Relaxed crystal structures

Ba29MoO32 (Cmmm), relaxed in r2SCAN:
{"group": "Cmmm", "cell": {"a": 15.701, "b": 15.433, "c": 10.937}, "sites": [["Mo", "2a", 0, 0, 0], ["Ba", "2b", 0.5, 0, 0], ["Ba", "4i", 0, 0.2437, 0], ["Ba", "4e", 0.25, 0.25, 0], ["O", "8p", 0.086, 0.0896, 0], ["O", "8p", 0.3818, 0.1455, 0], ["Ba", "2d", 0, 0, 0.5], ["Ba", "2c", 0.5, 0, 0.5], ["Ba", "4h", 0.2518, 0, 0.5], ["Ba", "4j", 0, 0.2496, 0.5], ["Ba", "4f", 0.25, 0.25, 0.5], ["O", "8q", 0.1206, 0.1196, 0.5], ["O", "8q", 0.3751, 0.1281, 0.5], ["Ba", "16r", 0.1277, 0.1203, 0.239], ["Ba", "16r", 0.3728, 0.1222, 0.2427], ["O", "4k", 0, 0, 0.1848], ["O", "4l", 0, 0.5, 0.2447], ["O", "8o", 0.2467, 0, 0.2646], ["O", "8n", 0, 0.2417, 0.2504], ["O", "8m", 0.25, 0.25, 0.2406]]}

Sr3MoO6 (P21/c), relaxed in r2SCAN:
{"group": "P2_1/c", "cell": {"a": 10.129, "b": 5.991, "c": 9.927, "beta": 109.56}, "sites": [["Sr", "4e", 0.1043, 0.021, 0.3683], ["Sr", "4e", 0.3032, 0.0543, 0.7631], ["Sr", "4e", 0.3306, 0.5636, 0.6115], ["Mo", "2a", 0, 0, 0], ["Mo", "2d", 0.5, 0, 0.5], ["O", "4e", 0.1012, 0.0335, 0.8708], ["O", "4e", 0.1065, 0.7249, 0.0776], ["O", "4e", 0.1375, 0.1693, 0.1413], ["O", "4e", 0.3519, 0.7044, 0.9], ["O", "4e", 0.3567, 0.2095, 0.4984], ["O", "4e", 0.4989, 0.626, 0.1803]]}

Sr5MoO8 (Pnnm), relaxed in r2SCAN:
{"group": "Pnnm", "cell": {"a": 5.948, "b": 10.512, "c": 6.981}, "sites": [["Mo", "2a", 0, 0, 0], ["Sr", "2b", 0, 0, 0.5], ["Sr", "8h", 0.0686, 0.3216, 0.2579], ["O", "8h", 0.2174, 0.0398, 0.1983], ["O", "4g", 0.8821, 0.1762, 0], ["O", "4g", 0.8529, 0.2066, 0.5]]}

Sr3MoO6 (P1), relaxed in r2SCAN:
{"group": "P1", "cell": {"a": 10.092, "b": 10.104, "c": 10.14, "alpha": 80.57, "beta": 71.43, "gamma": 60.53}, "sites": [["Sr", "1a", 0, 0, 0], ["Sr", "1a", 0.0134, 0.078, 0.6509], ["Sr", "1a", 0.0452, 0.3883, 0.6895], ["Sr", "1a", 0.1023, 0.7273, 0.4807], ["Sr", "1a", 0.1827, 0.0418, 0.2581], ["Sr", "1a", 0.3065, 0.3403, 0.9826], ["Sr", "1a", 0.3205, 0.6699, 0.1056], ["Sr", "1a", 0.3454, 0.7412, 0.7225], ["Sr", "1a", 0.4223, 0.045, 0.4938], ["Sr", "1a", 0.437, 0.4019, 0.604], ["Sr", "1a", 0.5529, 0.3267, 0.2232], ["Sr", "1a", 0.5949, 0.9639, 0.1206], ["Sr", "1a", 0.6321, 0.7104, 0.9087], ["Sr", "1a", 0.7012, 0.0088, 0.7043], ["Sr", "1a", 0.7302, 0.6817, 0.5554], ["Sr", "1a", 0.8141, 0.3414, 0.4299], ["Sr", "1a", 0.8986, 0.3876, 0.0583], ["Sr", "1a", 0.9283, 0.688, 0.2121], ["Mo", "1a", 0.0023, 0.6915, 0.8527], ["Mo", "1a", 0.1774, 0.3593, 0.342], ["Mo", "1a", 0.3407, 0.041, 0.8456], ["Mo", "1a", 0.5012, 0.693, 0.3498], ["Mo", "1a", 0.6673, 0.3584, 0.856], ["Mo", "1a", 0.8419, 0.0249, 0.3414], ["O", "1a", 0.0121, 0.5463, 0.4327], ["O", "1a", 0.0485, 0.3806, 0.2269], ["O", "1a", 0.0594, 0.8607, 0.2405], ["O", "1a", 0.074, 0.4765, 0.8828], ["O", "1a", 0.08, 0.2455, 0.4724], ["O", "1a", 0.1064, 0.7032, 0.9746], ["O", "1a", 0.1827, 0.155, 0.9936], ["O", "1a", 0.1859, 0.6327, 0.693], ["O", "1a", 0.2191, 0.0685, 0.7256], ["O", "1a", 0.2706, 0.4579, 0.1992], ["O", "1a", 0.2891, 0.3403, 0.4696], ["O", "1a", 0.3103, 0.8547, 0.472], ["O", "1a", 0.3171, 0.8637, 0.9295], ["O", "1a", 0.3512, 0.1652, 0.2607], ["O", "1a", 0.3873, 0.5871, 0.3521], ["O", "1a", 0.3896, 0.195, 0.7428], ["O", "1a", 0.4465, 0.8023, 0.1862], ["O", "1a", 0.4565, 0.4838, 0.8423], ["O", "1a", 0.5087, 0.9925, 0.9217], ["O", "1a", 0.5223, 0.8833, 0.6982], ["O", "1a", 0.5544, 0.5842, 0.5242], ["O", "1a", 0.6065, 0.2251, 0.9815], ["O", "1a", 0.616, 0.4784, 0.0183], ["O", "1a", 0.6175, 0.8021, 0.347], ["O", "1a", 0.6489, 0.1888, 0.434], ["O", "1a", 0.6899, 0.5296, 0.2605], ["O", "1a", 0.7192, 0.2532, 0.6901], ["O", "1a", 0.7415, 0.4993, 0.7439], ["O", "1a", 0.7758, 0.9976, 0.1997], ["O", "1a", 0.8043, 0.8816, 0.4608], ["O", "1a", 0.8222, 0.7178, 0.0103], ["O", "1a", 0.881, 0.7071, 0.73], ["O", "1a", 0.8867, 0.2436, 0.8678], ["O", "1a", 0.8933, 0.1761, 0.2202], ["O", "1a", 0.9396, 0.9054, 0.8135], ["O", "1a", 0.9563, 0.0318, 0.4573]]}

Ba3MoO6 (P1), relaxed in r2SCAN:
{"group": "P1", "cell": {"a": 10.663, "b": 10.532, "c": 10.642, "alpha": 79.96, "beta": 69.75, "gamma": 59.9}, "sites": [["Ba", "1a", 0, 0, 0], ["Ba", "1a", 0.0377, 0.0263, 0.6501], ["Ba", "1a", 0.0475, 0.3686, 0.6941], ["Ba", "1a", 0.1073, 0.6951, 0.4689], ["Ba", "1a", 0.2026, 0.0285, 0.2416], ["Ba", "1a", 0.3214, 0.3244, 0.9871], ["Ba", "1a", 0.3356, 0.6548, 0.1034], ["Ba", "1a", 0.3627, 0.7257, 0.7393], ["Ba", "1a", 0.4337, 0.0372, 0.4877], ["Ba", "1a", 0.4141, 0.412, 0.6089], ["Ba", "1a", 0.5599, 0.3146, 0.2317], ["Ba", "1a", 0.6281, 0.9524, 0.0993], ["Ba", "1a", 0.6419, 0.7044, 0.9114], ["Ba", "1a", 0.6989, 0.0097, 0.6994], ["Ba", "1a", 0.7281, 0.6746, 0.5525], ["Ba", "1a", 0.8234, 0.3319, 0.4402], ["Ba", "1a", 0.901, 0.3898, 0.0578], ["Ba", "1a", 0.9426, 0.6723, 0.21], ["Mo", "1a", 0.0088, 0.6932, 0.8457], ["Mo", "1a", 0.1855, 0.3403, 0.3433], ["Mo", "1a", 0.3407, 0.0379, 0.843], ["Mo", "1a", 0.5103, 0.687, 0.3477], ["Mo", "1a", 0.6786, 0.3466, 0.8571], ["Mo", "1a", 0.8513, 0.0175, 0.3433], ["O", "1a", 0.0082, 0.5081, 0.4419], ["O", "1a", 0.075, 0.3481, 0.2298], ["O", "1a", 0.0544, 0.8583, 0.2396], ["O", "1a", 0.131, 0.484, 0.8325], ["O", "1a", 0.1185, 0.2124, 0.4666], ["O", "1a", 0.1114, 0.7043, 0.9589], ["O", "1a", 0.1754, 0.1665, 0.9702], ["O", "1a", 0.1545, 0.7143, 0.6853], ["O", "1a", 0.2308, 0.0408, 0.733], ["O", "1a", 0.2457, 0.4686, 0.2169], ["O", "1a", 0.2895, 0.3431, 0.4601], ["O", "1a", 0.3348, 0.8483, 0.454], ["O", "1a", 0.3183, 0.8742, 0.9441], ["O", "1a", 0.3678, 0.1714, 0.2513], ["O", "1a", 0.4011, 0.5838, 0.3517], ["O", "1a", 0.3911, 0.1761, 0.7273], ["O", "1a", 0.4717, 0.7795, 0.1839], ["O", "1a", 0.47, 0.4708, 0.8555], ["O", "1a", 0.4821, 1.015, 0.9297], ["O", "1a", 0.5265, 0.8779, 0.7146], ["O", "1a", 0.5494, 0.583, 0.5193], ["O", "1a", 0.6189, 0.2204, 0.9808], ["O", "1a", 0.6333, 0.4597, 0.0139], ["O", "1a", 0.6278, 0.7852, 0.3389], ["O", "1a", 0.6664, 0.173, 0.4444], ["O", "1a", 0.6984, 0.52, 0.2669], ["O", "1a", 0.7269, 0.2462, 0.7009], ["O", "1a", 0.7353, 0.4924, 0.7472], ["O", "1a", 0.7713, 1.0043, 0.2161], ["O", "1a", 0.8151, 0.8731, 0.4543], ["O", "1a", 0.8581, 0.6731, 0.0041], ["O", "1a", 0.9012, 0.6884, 0.7314], ["O", "1a", 0.8888, 0.2372, 0.8571], ["O", "1a", 0.8987, 0.1636, 0.2251], ["O", "1a", 0.8861, 0.9041, 0.8575], ["O", "1a", 0.9635, 0.0203, 0.4504]]}

Sr3MoO6 (R-3), relaxed in r2SCAN+U:
{"group": "R-3", "cell": {"a": 9.818, "c": 11.456}, "sites": [["Mo", "3a", 0, 0, 0], ["Mo", "3b", 0, 0, 0.5], ["Sr", "18f", 0.0409, 0.2697, 0.2054], ["O", "18f", 0.0255, 0.1764, 0.407], ["O", "18f", 0.1708, 0.145, 0.0987]]}

BaSr8Mo3O18 (P1), relaxed in r2SCAN:
{"group": "P1", "cell": {"a": 10.113, "b": 10.154, "c": 10.19, "alpha": 81.12, "beta": 71.37, "gamma": 60.76}, "sites": [["Sr", "1a", 0, 0, 0], ["Sr", "1a", 0.0219, 0.078, 0.6494], ["Sr", "1a", 0.0485, 0.3927, 0.6887], ["Sr", "1a", 0.1031, 0.7252, 0.4867], ["Sr", "1a", 0.1895, 0.0398, 0.2555], ["Sr", "1a", 0.3183, 0.3302, 0.9833], ["Sr", "1a", 0.3241, 0.6701, 0.1072], ["Sr", "1a", 0.3472, 0.7398, 0.7257], ["Ba", "1a", 0.4419, 0.0448, 0.4912], ["Sr", "1a", 0.4459, 0.3965, 0.6114], ["Ba", "1a", 0.5602, 0.3255, 0.2245], ["Sr", "1a", 0.6006, 0.9566, 0.1242], ["Sr", "1a", 0.6403, 0.7084, 0.9063], ["Sr", "1a", 0.708, 0.0076, 0.7116], ["Sr", "1a", 0.7333, 0.6795, 0.5543], ["Sr", "1a", 0.8195, 0.3396, 0.4306], ["Sr", "1a", 0.9056, 0.3838, 0.0605], ["Sr", "1a", 0.9397, 0.6848, 0.2104], ["Mo", "1a", 0.0106, 0.6881, 0.8528], ["Mo", "1a", 0.1761, 0.3625, 0.3408], ["Mo", "1a", 0.3461, 0.0354, 0.8505], ["Mo", "1a", 0.5039, 0.6885, 0.351], ["Mo", "1a", 0.6749, 0.3579, 0.8508], ["Mo", "1a", 0.8519, 0.0195, 0.3449], ["O", "1a", 0.0126, 0.5466, 0.4362], ["O", "1a", 0.0388, 0.3838, 0.2353], ["O", "1a", 0.0617, 0.8553, 0.243], ["O", "1a", 0.0801, 0.4754, 0.8862], ["O", "1a", 0.0891, 0.2433, 0.4712], ["O", "1a", 0.1115, 0.7082, 0.9709], ["O", "1a", 0.1894, 0.1547, 0.9965], ["O", "1a", 0.1937, 0.6245, 0.6936], ["O", "1a", 0.2251, 0.0609, 0.7328], ["O", "1a", 0.2562, 0.4685, 0.1965], ["O", "1a", 0.2919, 0.3478, 0.4626], ["O", "1a", 0.3208, 0.8499, 0.4745], ["O", "1a", 0.3175, 0.8641, 0.9364], ["O", "1a", 0.3503, 0.175, 0.2477], ["O", "1a", 0.3789, 0.5978, 0.3502], ["O", "1a", 0.3986, 0.1867, 0.7433], ["O", "1a", 0.4527, 0.8009, 0.1878], ["O", "1a", 0.4635, 0.4783, 0.8384], ["O", "1a", 0.5126, 0.9916, 0.9264], ["O", "1a", 0.5283, 0.8734, 0.7089], ["O", "1a", 0.5568, 0.582, 0.5241], ["O", "1a", 0.6187, 0.2204, 0.97], ["O", "1a", 0.6202, 0.4823, 0.0078], ["O", "1a", 0.6351, 0.7836, 0.3398], ["O", "1a", 0.6621, 0.1841, 0.4417], ["O", "1a", 0.6827, 0.5148, 0.262], ["O", "1a", 0.7298, 0.2508, 0.6851], ["O", "1a", 0.7527, 0.4938, 0.7361], ["O", "1a", 0.7768, 0.996, 0.2069], ["O", "1a", 0.8042, 0.8831, 0.4663], ["O", "1a", 0.8291, 0.7184, 0.0092], ["O", "1a", 0.8888, 0.7027, 0.7315], ["O", "1a", 0.8924, 0.2444, 0.8682], ["O", "1a", 0.9035, 0.1679, 0.2215], ["O", "1a", 0.9529, 0.9005, 0.8064], ["O", "1a", 0.9697, 0.0247, 0.4561]]}
